Relaxed point defects in MgLi2SnSe4 (P21)

Each is one defect in a periodic cell, named by the atoms that it adds and removes. Nearby atoms may have rearranged, and its site needn't be the most stable one. Unless it was free, the lattice is the bulk crystal's, which may come from another functional.

One Se vacancy (Li12Mg6Se23Sn6, charge +2), loosely relaxed in r2SCAN+rVV10:
47
Lattice="7.1724 -6.7691 0.0155 -0.0404 -6.7691 8.4071 -7.132 -6.7691 -8.4226" pbc="T T T"
Se -6.097 -7.594 -6.377
Sn -1.266 -13.45 -6.218
Se -1.316 -10.907 -6.232
Li -4.754 -7.972 -4.338
Se -2.395 -7.176 -4.27
Se -2.493 -14.305 -4.24
Se -4.656 -10.709 -4.175
Li -2.249 -9.737 -4.17
Li -1.166 -13.621 -2.204
Se -1.101 -11.003 -2.219
Sn -6.032 -10.123 -2.16
Li -1.068 -6.672 -2.19
Se 1.229 -14.346 -2.135
Se -1.133 -4.156 -2.092
Se 1.313 -7.618 -2.028
Sn 0.869 -9.907 -1.204
Mg -2.325 -16.952 -0.064
Se -2.397 -14.349 -0.065
Mg -4.9 -13.636 -0.053
Mg -2.474 -10.213 -0.139
Se -2.363 -7.615 -0.124
Mg 2.329 -13.685 0.032
Se -4.862 -11.035 -0.04
Mg 4.983 -10.02 0.028
Se 4.771 -7.459 0.001
Mg 2.348 -6.604 0.104
Se 2.342 -4.044 0.105
Se 2.565 -11.054 0.172
Se -1.012 -10.963 1.802
Li 0.969 -16.954 1.901
Sn -1.187 -13.503 2.023
Se 1.153 -14.48 2.138
Se 1.129 -7.642 2.082
Sn -1.283 -6.838 2.105
Se -1.354 -4.302 2.169
Li 0.996 -3.399 2.214
Li 1.364 -10.191 2.395
Li -1.949 -10.263 4.02
Se 4.716 -14.595 4.086
Li 2.338 -6.532 4.099
Li 2.411 -13.653 4.152
Li 4.721 -10.064 4.247
Se 2.453 -11.166 4.422
Li 5.963 -13.635 6.14
Se 5.94 -11.049 6.244
Se 1.23 -7.568 6.164
Sn 1.219 -10.095 6.285

One Se vacancy (Li12Mg6Se23Sn6, charge -2), loosely relaxed in r2SCAN+rVV10:
47
Lattice="7.1724 -6.7691 0.0155 -0.0404 -6.7691 8.4071 -7.132 -6.7691 -8.4226" pbc="T T T"
Se -1.27 -10.929 -6.318
Se -5.929 -7.483 -6.325
Sn -1.218 -13.495 -6.245
Se -2.372 -14.358 -4.206
Se -4.729 -10.917 -4.222
Li -4.729 -7.234 -4.15
Li -2.311 -10.027 -4.07
Se -2.39 -7.549 -3.795
Sn 1.54 -10.32 -2.494
Li -1.142 -13.47 -2.244
Se -0.983 -11.003 -2.163
Sn -5.928 -10.133 -2.179
Se 1.346 -7.7 -2.109
Se -1.177 -4.226 -2.066
Se 1.188 -14.371 -2.032
Li -0.937 -6.771 -2.038
Se -2.517 -14.536 -0.529
Mg -2.382 -16.978 -0.146
Mg -4.783 -13.596 -0.111
Se -4.668 -10.975 -0.093
Mg -2.135 -10.111 -0.1
Se 2.342 -10.954 0.028
Se 4.781 -7.603 0.009
Se -2.339 -7.499 -0.024
Mg 2.285 -6.881 0.03
Se 2.326 -4.259 0.027
Mg 4.776 -10.218 0.07
Mg 2.316 -13.535 0.152
Li 1.029 -16.83 1.776
Se 1.151 -14.415 2.189
Sn -1.506 -13.6 2.172
Se -1.329 -10.832 2.152
Li 1.067 -10.154 2.157
Se 1.168 -7.575 2.209
Sn -1.257 -6.772 2.194
Se -1.249 -4.192 2.196
Li 1.128 -3.319 2.16
Se 4.652 -14.33 4.227
Li 2.264 -13.478 4.221
Se 2.358 -10.948 4.248
Li -2.227 -10.018 4.237
Li 4.747 -10.112 4.288
Li 2.387 -6.696 4.254
Li 5.892 -13.621 6.266
Se 6.038 -11.123 6.265
Sn 1.173 -10.125 6.27
Se 1.071 -7.588 6.256

One Se vacancy (Li12Mg6Se23Sn6, charge +1, atomic moments summing to 0.6 μB), loosely relaxed in r2SCAN+rVV10:
47
Lattice="7.1724 -6.7691 0.0155 -0.0404 -6.7691 8.4071 -7.132 -6.7691 -8.4226" pbc="T T T"
Se -6.065 -7.557 -6.348
Sn -1.263 -13.463 -6.222
Se -1.343 -10.92 -6.24
Li -4.741 -7.989 -4.299
Se -2.461 -14.337 -4.233
Se -4.684 -10.731 -4.175
Se -2.368 -7.264 -4.216
Li -2.242 -9.823 -4.096
Li -1.165 -13.528 -2.193
Se -1.061 -10.995 -2.233
Li -0.966 -6.674 -2.185
Se 1.208 -14.382 -2.118
Sn -6.046 -10.145 -2.148
Se 1.395 -7.572 -2.117
Se -1.137 -4.148 -2.086
Sn 0.604 -9.63 -0.812
Mg -2.463 -10.305 -0.209
Mg -2.32 -16.944 -0.075
Mg -4.892 -13.646 -0.053
Se -2.356 -7.653 -0.139
Se -2.391 -14.351 -0.049
Mg 2.34 -13.626 0.018
Se -4.886 -11.047 -0.018
Mg 4.885 -10.076 0.038
Se 4.777 -7.489 0.014
Mg 2.346 -6.592 0.005
Se 2.543 -11.078 0.078
Se 2.355 -4.028 0.073
Li 0.958 -16.962 1.949
Se -1.103 -11.006 1.866
Se 1.176 -7.633 2.049
Se 1.158 -14.486 2.117
Sn -1.195 -13.535 2.076
Sn -1.25 -6.839 2.064
Se -1.273 -4.298 2.141
Li 1.039 -3.367 2.186
Li 1.372 -10.248 2.272
Se 4.734 -14.546 4.061
Li 2.412 -13.598 4.126
Li -1.998 -10.224 4.06
Li 2.369 -6.551 4.1
Li 4.748 -10.091 4.201
Se 2.451 -11.1 4.354
Li 5.955 -13.655 6.155
Se 5.921 -11.071 6.24
Se 1.229 -7.561 6.164
Sn 1.212 -10.094 6.254

One Se vacancy (Li12Mg6Se23Sn6, charge -1, atomic moments summing to 0.6 μB), loosely relaxed in r2SCAN+rVV10:
47
Lattice="7.1724 -6.7691 0.0155 -0.0404 -6.7691 8.4071 -7.132 -6.7691 -8.4226" pbc="T T T"
Se -1.257 -10.945 -6.277
Se -5.993 -7.533 -6.336
Sn -1.247 -13.506 -6.233
Se -2.409 -14.37 -4.2
Se -4.732 -10.881 -4.212
Li -4.777 -7.25 -4.188
Li -2.31 -10.055 -4.085
Se -2.37 -7.53 -4.053
Sn 1.562 -10.336 -2.493
Li -1.192 -13.485 -2.181
Se -0.982 -11 -2.178
Sn -5.947 -10.126 -2.174
Se 1.335 -7.715 -2.117
Li -0.975 -6.807 -2.126
Se -1.187 -4.243 -2.063
Se 1.187 -14.357 -2.027
Se -2.442 -14.429 -0.155
Mg -2.373 -16.971 -0.073
Mg -4.835 -13.572 -0.063
Se -4.673 -10.971 -0.097
Mg -2.158 -10.122 -0.143
Se 4.77 -7.595 0.019
Se -2.344 -7.526 -0.045
Mg 2.276 -6.859 0.015
Se 2.338 -4.232 0.012
Mg 2.352 -13.514 0.113
Se 2.329 -10.947 0.051
Mg 4.769 -10.212 0.073
Li 1.027 -16.866 1.779
Se -1.354 -10.877 2.124
Li 1.118 -3.351 2.149
Se 1.216 -14.438 2.182
Sn -1.278 -13.529 2.162
Li 1.065 -10.144 2.171
Se 1.156 -7.58 2.189
Sn -1.248 -6.765 2.178
Se -1.256 -4.204 2.187
Se 4.663 -14.365 4.194
Se 2.342 -10.95 4.24
Li 2.373 -6.662 4.226
Li 2.296 -13.463 4.258
Li -2.257 -10.06 4.253
Li 4.731 -10.125 4.268
Li 5.918 -13.61 6.252
Se 6.002 -11.066 6.295
Sn 1.155 -10.13 6.263
Se 1.133 -7.585 6.259

One Mg vacancy (Li12Mg5Se24Sn6, charge -2), loosely relaxed in r2SCAN+rVV10:
47
Lattice="7.1724 -6.7691 0.0155 -0.0404 -6.7691 8.4071 -7.132 -6.7691 -8.4226" pbc="T T T"
Se -5.94 -7.504 -6.472
Se -1.272 -10.984 -6.283
Sn -1.098 -13.541 -6.233
Li -4.796 -6.813 -4.352
Se -2.425 -14.357 -4.271
Se -4.803 -10.961 -4.203
Se 2.413 -11.004 -4.178
Li -2.418 -10.126 -4.212
Se -2.359 -7.592 -4.242
Se 1.256 -14.341 -2.164
Sn 1.216 -10.176 -2.167
Li -1.102 -6.783 -2.214
Li -1.205 -13.642 -2.117
Se -1.165 -11.02 -2.134
Sn -5.919 -10.133 -2.121
Se 1.291 -7.635 -2.105
Se -1.129 -4.229 -2.143
Se -4.814 -11.044 -0.062
Mg -2.35 -16.871 -0.029
Se -2.501 -14.313 0.026
Mg 2.323 -13.621 0.012
Se 2.388 -10.995 0
Mg -2.414 -10.237 -0.034
Mg 4.862 -10.159 -0.043
Se -2.351 -7.598 -0.014
Se 4.806 -7.581 0.008
Mg 2.364 -6.784 0.048
Se 2.367 -4.222 -0.007
Li 1.128 -17.014 2.074
Se 1.176 -14.409 2.136
Sn -1.251 -13.588 2.073
Se -1.256 -11.019 2.096
Se 1.169 -7.624 2.148
Se -1.266 -4.217 2.112
Li 1.132 -10.203 2.191
Sn -1.21 -6.756 2.153
Li 1.144 -3.246 2.162
Se 4.8 -14.37 4.201
Li 2.396 -13.534 4.201
Se 2.375 -11.02 4.247
Li -2.404 -10.155 4.191
Li 4.744 -10.109 4.238
Li 2.316 -6.735 4.298
Sn 1.209 -10.031 6.24
Li 6.17 -13.567 6.28
Se 5.973 -10.976 6.3
Se 1.381 -7.589 6.459

One Mg vacancy (Li12Mg5Se24Sn6, charge -1, atomic moments summing to 0.6 μB), loosely relaxed in r2SCAN+rVV10:
47
Lattice="7.1724 -6.7691 0.0155 -0.0404 -6.7691 8.4071 -7.132 -6.7691 -8.4226" pbc="T T T"
Se -5.973 -7.583 -6.84
Sn -1.162 -13.531 -6.381
Se -1.221 -10.991 -6.305
Li -4.71 -6.785 -4.47
Se -2.297 -14.375 -4.316
Se -2.343 -7.625 -4.285
Se -4.822 -10.951 -4.224
Se 2.414 -11.002 -4.219
Li -2.42 -10.156 -4.235
Se 1.325 -14.313 -2.245
Se -1.186 -11.027 -2.156
Sn 1.193 -10.187 -2.207
Li -1.131 -6.829 -2.213
Li -1.127 -13.621 -2.12
Sn -5.909 -10.097 -2.133
Se 1.265 -7.645 -2.113
Se -1.161 -4.266 -2.119
Se -4.81 -11.024 -0.081
Se 4.73 -7.609 -0.064
Mg -2.324 -16.855 -0.028
Se -2.432 -14.305 0.008
Mg 2.339 -13.604 -0.022
Se 2.334 -10.987 -0.015
Mg -2.396 -10.244 -0.038
Mg 4.8 -10.204 -0.039
Se -2.341 -7.61 0.007
Mg 2.276 -6.866 0.086
Se 2.403 -4.292 0.068
Li 1.168 -16.937 2.048
Se 1.227 -14.346 2.14
Sn -1.208 -13.571 2.067
Se -1.272 -11.01 2.111
Se -1.315 -4.228 2.115
Li 1.099 -3.361 2.118
Li 1.103 -10.194 2.213
Sn -1.229 -6.769 2.182
Se 1.166 -7.616 2.261
Li 2.405 -13.446 4.239
Li -2.411 -10.132 4.201
Se 4.791 -14.35 4.251
Se 2.353 -10.884 4.338
Li 4.765 -10.124 4.251
Li 2.426 -6.689 4.395
Li 6.114 -13.51 6.302
Se 5.987 -10.949 6.3
Sn 1.165 -10.111 6.399
Se 1.309 -7.617 6.858

One Sn vacancy (Li12Mg6Se24Sn5, charge -4), loosely relaxed in r2SCAN+rVV10:
47
Lattice="7.1724 -6.7691 0.0155 -0.0404 -6.7691 8.4071 -7.132 -6.7691 -8.4226" pbc="T T T"
Se -6.052 -7.803 -6.308
Sn -1.17 -13.529 -6.224
Se -1.342 -10.998 -6.226
Se -4.533 -4.584 -5.04
Li -4.63 -6.9 -4.353
Se -2.241 -7.816 -4.292
Se -2.321 -14.319 -4.166
Se -4.96 -11.175 -4.207
Li -2.583 -10.44 -4.068
Se 1.345 -14.381 -2.2
Li -1.022 -13.171 -2.201
Se 1.296 -6.763 -2.167
Se -1.347 -4.18 -2.178
Se -1.285 -10.733 -2.064
Li -1.186 -6.875 -2.135
Sn -5.774 -10.214 -1.989
Se 2.306 -10.818 -0.296
Mg 2.299 -13.287 -0.084
Mg -2.283 -16.864 -0.027
Se -2.325 -14.255 -0.01
Mg -2.42 -10.295 0.026
Mg 4.668 -10.24 -0.016
Mg -4.873 -13.61 0.058
Se -2.469 -7.606 0.071
Se 4.79 -7.598 0.063
Mg 2.355 -6.704 0.064
Se 2.455 -4.108 0.17
Se -4.908 -11.011 0.501
Li 1.331 -10.213 1.886
Se 1.182 -14.272 2.047
Se -1.056 -10.917 2.133
Se 1.12 -7.614 2.108
Se -1.321 -4.233 2.107
Sn -1.216 -13.432 2.195
Sn -1.274 -6.775 2.163
Li 1.046 -3.52 2.211
Li 0.875 -16.725 2.565
Li -2.544 -10.164 4.038
Li 2.463 -13.27 4.072
Se 2.503 -10.739 4.082
Se 4.748 -14.361 4.233
Li 4.901 -10.086 4.324
Li 2.304 -6.943 4.331
Sn 1.173 -10.754 6.249
Li 6.139 -13.622 6.29
Se 6.018 -11.024 6.377
Se 1.258 -7.915 6.404

One Sn vacancy (Li12Mg6Se24Sn5, charge -3, atomic moments summing to 0.6 μB), relaxed in r2SCAN+rVV10:
47
Lattice="7.1724 -6.7691 0.0155 -0.0404 -6.7691 8.4071 -7.132 -6.7691 -8.4226" pbc="T T T"
Se -1.216 -10.972 -6.353
Sn -1.175 -13.51 -6.279
Se -5.947 -7.563 -6.274
Se -2.508 -7.618 -4.343
Se -2.309 -14.38 -4.239
Li -2.304 -10.187 -4.159
Li -4.825 -6.527 -4.199
Se -4.717 -11.112 -4.14
Se 2.025 -10.894 -3.883
Li -0.996 -13.345 -2.278
Se -0.833 -10.886 -2.32
Li -1.286 -6.708 -2.22
Se -1.394 -4.114 -2.156
Se 1.355 -14.427 -2.087
Sn -5.854 -10.183 -2.124
Se 1.198 -6.793 -2.105
Mg -2.061 -10.259 -0.257
Mg -2.281 -16.919 -0.113
Se -2.306 -14.319 -0.109
Mg -4.846 -13.659 -0.082
Se -4.655 -11.024 -0.009
Se -2.407 -7.625 0.009
Se 4.789 -7.611 0.028
Mg 2.328 -13.384 0.09
Se 2.274 -10.924 0.099
Mg 4.633 -10.265 0.058
Mg 2.339 -6.731 0.089
Se 2.469 -4.126 0.183
Se 1.111 -14.423 2.12
Sn -1.249 -13.523 2.126
Se -1.413 -10.989 2.139
Li 1.061 -10.242 2.12
Se 1.142 -7.657 2.146
Sn -1.216 -6.762 2.122
Se -1.151 -4.221 2.077
Li 1.169 -17.02 2.3
Li 1.213 -3.354 2.276
Se 4.715 -14.334 4.145
Li 2.373 -13.357 4.123
Se 2.438 -10.83 4.108
Li 4.846 -10.157 4.201
Li -2.805 -10.111 4.234
Li 2.33 -6.941 4.328
Li -1.057 -6.992 6.215
Se 6.063 -11.1 6.282
Sn 1.138 -10.808 6.28
Se 1.242 -7.967 6.347

One interstitial Se atom (Li12Mg6Se25Sn6, charge -2), loosely relaxed in r2SCAN+rVV10:
49
Lattice="7.1724 -6.7691 0.0155 -0.0404 -6.7691 8.4071 -7.132 -6.7691 -8.4226" pbc="T T T"
Se -1.13 -11.031 -6.352
Se -6.116 -7.819 -6.366
Sn -1.21 -13.555 -6.311
Se -4.752 -10.888 -4.466
Li -4.584 -6.697 -4.416
Se -2.487 -14.308 -4.3
Li -2.311 -10.21 -4.198
Se -2.208 -7.709 -4.168
Se 2.281 -10.895 -3.913
Sn -6 -9.978 -2.502
Se 1.243 -14.204 -2.33
Li -1.174 -13.483 -2.229
Se -1.109 -4.216 -2.199
Li -1.182 -6.793 -2.092
Se 1.195 -7.542 -1.996
Se -1.334 -10.948 -1.916
Sn 1.058 -10.1 -1.923
Se -4.94 -10.867 -0.428
Mg -2.19 -16.98 -0.139
Se -2.256 -14.441 -0.093
Mg 4.846 -10.179 -0.125
Se 4.746 -7.572 -0.062
Mg 2.239 -13.641 -0.021
Se -2.444 -7.72 0.035
Se 2.45 -4.146 0.008
Mg -4.71 -13.475 0.146
Se 2.453 -11.024 0.074
Mg 2.307 -6.72 0.081
Mg -2.418 -10.372 0.364
Se -3.664 -11.995 2.025
Li 1.001 -3.537 2.011
Li 1.31 -17.063 2.109
Se 1.092 -14.477 2.063
Se -1.371 -4.277 2.061
Sn -1.301 -13.356 2.167
Se -0.588 -10.853 2.157
Se 1.139 -7.515 2.191
Sn -1.321 -6.827 2.156
Li 1.664 -10.043 2.293
Li -2.4 -10.325 3.943
Se 4.718 -14.505 4.185
Li 2.279 -13.705 4.18
Li 4.744 -10.035 4.158
Li 2.307 -6.593 4.252
Se 2.53 -11.135 4.373
Se 5.959 -10.997 6.081
Li 6.036 -13.569 6.166
Sn 1.243 -10.129 6.241
Se 1.283 -7.591 6.362

One interstitial Se atom (Li12Mg6Se25Sn6, charge -1, atomic moments summing to 0.6 μB), relaxed in r2SCAN+rVV10:
49
Lattice="7.1724 -6.7691 0.0155 -0.0404 -6.7691 8.4071 -7.132 -6.7691 -8.4226" pbc="T T T"
Se -1.146 -11.008 -6.352
Sn -1.174 -13.533 -6.313
Se -6.001 -7.662 -6.337
Se -4.797 -10.914 -4.456
Li -4.548 -6.653 -4.364
Se -2.442 -14.32 -4.31
Li -2.366 -10.244 -4.228
Se -2.22 -7.742 -4.201
Se 2.312 -10.892 -3.869
Sn -6.06 -10.023 -2.502
Se 1.269 -14.25 -2.318
Li -1.132 -13.494 -2.256
Se -1.144 -4.209 -2.169
Li -1.161 -6.776 -2.127
Se -1.354 -10.965 -1.985
Se 1.2 -7.556 -1.988
Sn 1.029 -10.103 -1.922
Se -4.989 -10.875 -0.404
Mg -2.232 -17.013 -0.141
Se -2.235 -14.445 -0.088
Mg 4.778 -10.18 -0.101
Se 4.779 -7.57 -0.053
Mg 2.269 -13.645 -0.039
Se -2.411 -7.671 0.014
Se 2.42 -4.151 0.023
Mg -4.655 -13.435 0.105
Se 2.355 -11.02 0.122
Mg 2.327 -6.729 0.09
Mg -2.485 -10.3 0.204
Li 1.016 -3.414 2.018
Li 1.297 -17.095 2.147
Se 1.223 -14.542 2.085
Sn -1.166 -13.601 2.142
Se -3.539 -11.823 2.079
Se -0.726 -11.046 2.084
Se -1.361 -4.231 2.061
Se 1.13 -7.533 2.182
Sn -1.303 -6.774 2.153
Li 1.566 -10.006 2.316
Li -2.387 -10.278 4.049
Li 4.669 -10.056 4.134
Se 4.755 -14.492 4.174
Li 2.326 -13.712 4.233
Li 2.331 -6.628 4.232
Se 2.421 -11.141 4.343
Se 5.895 -11.005 6.07
Li 6.064 -13.571 6.172
Sn 1.213 -10.127 6.268
Se 1.315 -7.592 6.362

One interstitial Sn atom (Li12Mg6Se24Sn7, charge +4), loosely relaxed in r2SCAN+rVV10:
49
Lattice="7.1724 -6.7691 0.0155 -0.0404 -6.7691 8.4071 -7.132 -6.7691 -8.4226" pbc="T T T"
Sn -1.099 -13.548 -6.27
Se -1.245 -11.012 -6.286
Se -5.876 -7.589 -6.337
Se -2.39 -14.493 -4.373
Li -4.615 -6.814 -4.262
Se 2.526 -11.002 -4.247
Se -4.593 -10.93 -4.23
Li -2.284 -10.01 -4.227
Se -2.105 -7.466 -4.242
Li -1.08 -13.632 -2.393
Sn -5.867 -10.14 -2.263
Se 1.321 -14.369 -2.165
Se -1.142 -11.059 -2.228
Sn 1.255 -10.396 -2.234
Se 1.354 -7.705 -2.123
Se -1.096 -4.252 -2.102
Li -1.106 -6.841 -1.992
Se -2.303 -14.434 -0.183
Mg -2.165 -17.055 -0.119
Mg -4.805 -13.579 -0.064
Mg 2.478 -13.577 -0.102
Se -4.776 -10.993 -0.075
Mg -2.316 -10.301 -0.111
Se 4.946 -7.57 -0.08
Se 2.438 -11.002 -0.041
Mg 4.855 -10.118 -0.007
Se -2.298 -7.7 0.007
Mg 2.531 -6.801 0.096
Se 2.49 -4.229 0.08
Sn -1.262 -13.634 1.934
Li 1.123 -10.172 1.929
Se 1.272 -14.551 2.037
Sn -1.066 -6.687 1.979
Li 1.138 -17.294 2.112
Se -1.205 -11.076 2.062
Se 1.235 -7.674 2.124
Se -1.21 -4.207 2.086
Li 1.206 -3.348 2.236
Li 2.521 -6.628 4.076
Sn 2.5 -13.71 4.15
Li -0.385 -12.094 4.233
Se 2.256 -11.141 4.186
Li -2.409 -10.154 4.191
Li 4.832 -10.197 4.185
Se -2.234 -7.616 4.16
Se 1.418 -7.698 6.123
Se 6.072 -11.059 6.18
Li 6.249 -13.529 6.347
Sn 1.243 -10.159 6.46

One interstitial Sn atom (Li12Mg6Se24Sn7, charge +2), loosely relaxed in r2SCAN+rVV10:
49
Lattice="7.1724 -6.7691 0.0155 -0.0404 -6.7691 8.4071 -7.132 -6.7691 -8.4226" pbc="T T T"
Se -1.382 -10.988 -6.277
Se -6.011 -7.545 -6.324
Sn -1.242 -13.52 -6.238
Li -4.793 -6.805 -4.29
Se -2.405 -14.406 -4.24
Se -4.711 -10.966 -4.218
Li -2.407 -10.021 -4.214
Se -2.406 -7.525 -4.21
Se 2.56 -10.995 -4.121
Se -1.022 -11.036 -2.339
Sn -5.963 -10.123 -2.261
Se 1.285 -14.358 -2.163
Li -1.099 -13.602 -2.245
Li -1.036 -6.847 -2.227
Sn 1.298 -10.072 -2.112
Se 1.356 -7.564 -2.15
Se -1.041 -4.355 -1.888
Mg -2.253 -10.282 -0.305
Mg -2.299 -16.903 -0.078
Se -2.376 -14.3 -0.063
Se -4.769 -10.977 -0.112
Mg -4.877 -13.589 -0.039
Mg 2.334 -13.528 -0.042
Se 2.376 -10.95 0.043
Se -2.331 -7.603 -0.016
Se 4.798 -7.573 0
Mg 2.379 -6.705 0.024
Se 2.419 -4.126 0.047
Mg 4.849 -10.139 0.075
Se -1.337 -10.951 2.039
Li 0.926 -17.199 2.107
Se 1.144 -14.398 2.094
Sn -1.311 -13.536 2.137
Se 1.238 -7.597 2.115
Sn -1.071 -6.66 2.086
Li 1.113 -10.12 2.194
Se -1.255 -4.171 2.215
Li 1.156 -3.332 2.187
Sn -3.687 -9.193 2.375
Se 4.852 -14.403 4.15
Li 2.388 -13.408 4.198
Se 2.333 -10.962 4.227
Li 2.417 -6.701 4.194
Li 4.696 -10.135 4.274
Li -2.091 -10.356 4.493
Se 1.227 -7.605 6.22
Se 5.979 -11.009 6.27
Sn 1.236 -10.129 6.297
Li 6.069 -13.527 6.394

One interstitial Sn atom (Li12Mg6Se24Sn7, charge +3, atomic moments summing to 0.7 μB), relaxed in r2SCAN+rVV10:
49
Lattice="7.1724 -6.7691 0.0155 -0.0404 -6.7691 8.4071 -7.132 -6.7691 -8.4226" pbc="T T T"
Sn -1.135 -13.556 -6.271
Se -1.301 -11.022 -6.279
Se -5.878 -7.498 -6.311
Se -2.368 -14.529 -4.354
Se -2.233 -7.418 -4.314
Li -4.631 -6.522 -4.326
Se -4.616 -10.955 -4.244
Se 2.469 -10.564 -4.203
Li -2.327 -9.971 -4.217
Li -1.063 -13.639 -2.376
Se 1.373 -14.307 -2.252
Sn -5.867 -10.087 -2.296
Se -1.158 -11.053 -2.205
Sn 1.19 -10.231 -2.068
Se -1.056 -4.324 -2.125
Se 1.212 -7.628 -1.976
Li -1.259 -6.891 -1.996
Se -2.415 -14.396 -0.253
Mg -2.216 -17.003 -0.106
Mg -4.879 -13.565 -0.104
Mg 2.412 -13.584 -0.094
Se -4.796 -10.972 -0.106
Mg -2.33 -10.275 -0.081
Se 4.971 -7.605 -0.094
Se 2.483 -11.01 -0.013
Mg 4.935 -10.175 -0.032
Se -2.347 -7.691 0.11
Mg 2.561 -6.768 0.086
Se 2.468 -4.2 0.072
Se 1.049 -14.563 1.854
Sn -1.341 -13.603 1.856
Li 1.05 -17.199 2.027
Se -1.158 -11.062 2.049
Li 1.252 -10.239 2.089
Se 1.329 -7.708 2.091
Sn -0.982 -6.738 2.055
Se -1.172 -4.241 2.096
Li 1.214 -3.287 2.223
Sn 2.594 -14.224 4.13
Li 2.529 -6.672 4.091
Li -0.186 -12.267 4.223
Se 2.306 -11.37 4.25
Li 4.749 -10.274 4.155
Li -2.27 -10.238 4.196
Se -1.9 -7.726 4.241
Se 1.407 -7.727 6.108
Se 6.065 -10.986 6.2
Sn 1.302 -10.221 6.342
Li 6.286 -13.461 6.371

One interstitial Sn atom (Li12Mg6Se24Sn7, charge +1, atomic moments summing to 0.6 μB), relaxed in r2SCAN+rVV10:
49
Lattice="7.1724 -6.7691 0.0155 -0.0404 -6.7691 8.4071 -7.132 -6.7691 -8.4226" pbc="T T T"
Se -1.378 -10.98 -6.293
Se -6.009 -7.528 -6.322
Sn -1.244 -13.515 -6.242
Li -4.784 -6.787 -4.26
Se -2.416 -14.398 -4.243
Se -4.726 -10.96 -4.241
Se 2.543 -10.966 -4.161
Li -2.407 -10.024 -4.202
Se -2.431 -7.538 -4.137
Se -1.051 -11.064 -2.321
Sn -5.964 -10.117 -2.267
Se 1.233 -14.348 -2.151
Li -1.147 -13.607 -2.219
Li -1.04 -6.834 -2.217
Sn 1.287 -10.092 -2.107
Se 1.34 -7.562 -2.132
Se -1.052 -4.337 -1.906
Mg -2.228 -10.261 -0.272
Mg -2.311 -16.887 -0.097
Se -2.429 -14.322 -0.103
Mg -4.877 -13.58 -0.054
Se -4.766 -10.965 -0.12
Se -2.322 -7.59 -0.062
Mg 2.336 -13.564 -0.027
Se 4.794 -7.583 -0.003
Mg 2.372 -6.712 0.024
Se 2.412 -4.133 0.045
Se 2.389 -10.986 0.061
Mg 4.84 -10.155 0.08
Se -1.228 -10.89 2.03
Li 0.936 -17.18 2.095
Se 1.22 -14.446 2.117
Se 1.253 -7.575 2.128
Sn -1.09 -6.669 2.093
Sn -1.297 -13.536 2.162
Li 1.175 -10.095 2.196
Se -1.237 -4.152 2.214
Li 1.155 -3.314 2.173
Sn -3.664 -9.207 2.347
Se 4.847 -14.42 4.173
Li 2.395 -13.443 4.208
Se 2.353 -10.979 4.242
Li 2.406 -6.69 4.205
Li 4.708 -10.128 4.267
Li -2.082 -10.377 4.438
Se 1.195 -7.602 6.218
Se 5.976 -11.026 6.263
Sn 1.231 -10.13 6.292
Li 6.038 -13.541 6.374

Se in place of one Li atom (Li11Mg6Se25Sn6, charge +1), loosely relaxed in r2SCAN+rVV10:
48
Lattice="7.1724 -6.7691 0.0155 -0.0404 -6.7691 8.4071 -7.132 -6.7691 -8.4226" pbc="T T T"
Se -6.17 -7.781 -6.429
Sn -1.337 -13.532 -6.21
Se -1.276 -10.989 -6.218
Se -4.453 -6.205 -4.942
Se 2.532 -10.62 -4.251
Se -2.387 -7.425 -4.268
Se -2.414 -14.411 -4.168
Li -2.526 -10.089 -4.182
Se -4.772 -11.103 -4.09
Se 1.394 -14.47 -2.175
Li -1.001 -13.648 -2.2
Se -1.155 -11.048 -2.219
Sn -5.978 -10.203 -2.101
Sn 1.191 -10.143 -2.073
Se 1.221 -7.617 -2.149
Se -1.153 -4.22 -2.098
Li -1.14 -6.727 -2.034
Mg -2.342 -10.208 -0.098
Mg -2.35 -16.988 -0.004
Se -2.361 -14.369 -0.023
Mg 2.319 -13.659 0.008
Mg -4.84 -13.578 0.04
Se 2.388 -11.04 -0.008
Mg 4.84 -10.166 0.004
Se -2.375 -7.617 0.012
Se 4.723 -7.573 0.017
Mg 2.265 -6.771 0.024
Se -4.799 -11.007 0.069
Se 2.342 -4.182 0.084
Li 1.033 -16.914 2.049
Sn -1.149 -13.449 2.031
Se -1.182 -10.937 2.036
Se 1.141 -7.628 2.127
Se 1.17 -14.393 2.169
Li 1.224 -10.177 2.197
Sn -1.241 -6.777 2.179
Se -1.339 -4.248 2.152
Li 1.078 -3.587 2.315
Se 4.749 -14.38 4.209
Li 2.404 -13.492 4.22
Li -2.142 -10.072 4.185
Li 2.343 -6.833 4.219
Se 2.377 -11.002 4.305
Li 4.748 -10.166 4.283
Li 6.005 -13.588 6.27
Se 5.944 -11.051 6.338
Sn 1.196 -10.133 6.308
Se 1.224 -7.611 6.31

Se in place of one Li atom (Li11Mg6Se25Sn6, charge -1), loosely relaxed in r2SCAN+rVV10:
48
Lattice="7.1724 -6.7691 0.0155 -0.0404 -6.7691 8.4071 -7.132 -6.7691 -8.4226" pbc="T T T"
Sn -1.153 -13.492 -6.202
Se -1.159 -10.948 -6.226
Se -5.936 -7.568 -6.215
Se -2.487 -7.65 -4.382
Se -2.375 -14.406 -4.232
Li -4.774 -6.65 -4.159
Se -4.7 -10.97 -4.102
Se 2.516 -10.909 -4.064
Li -2.333 -10.141 -4.149
Li -1.203 -6.811 -2.444
Li -1.111 -13.589 -2.203
Se -1.113 -11.042 -2.084
Sn -5.926 -10.107 -2.107
Sn 1.247 -10.119 -2.078
Se 1.293 -14.326 -2.046
Se 1.087 -7.604 -1.971
Se -0.984 -4.356 -2.002
Se -2.373 -7.539 -0.303
Se -2.378 -14.359 -0.085
Mg 4.893 -10.072 -0.071
Mg -2.221 -16.969 -0.039
Mg -4.84 -13.539 0.039
Mg -2.288 -10.137 -0.007
Mg 2.415 -6.784 0.036
Mg 2.35 -13.529 0.122
Se -4.748 -10.918 0.065
Se 2.423 -10.914 0.084
Se 4.868 -7.513 0.054
Se 2.473 -4.185 0.084
Sn -1.114 -6.643 1.781
Sn -1.248 -13.519 2.087
Se -1.224 -4.142 2.097
Se -1.341 -10.982 2.2
Li 1.09 -10.175 2.248
Se 1.195 -7.57 2.155
Li 1.214 -3.363 2.246
Li 1.207 -16.864 2.265
Se 1.155 -14.27 2.253
Se -2.831 -7.899 3.137
Se 2.432 -10.939 4.288
Li 4.852 -10.192 4.328
Li 2.36 -6.727 4.344
Li -2.298 -10.032 4.538
Li 2.489 -13.449 4.564
Se 4.776 -14.293 5.447
Se 6.099 -11.123 6.348
Sn 1.296 -10.082 6.335
Se 1.129 -7.59 6.386
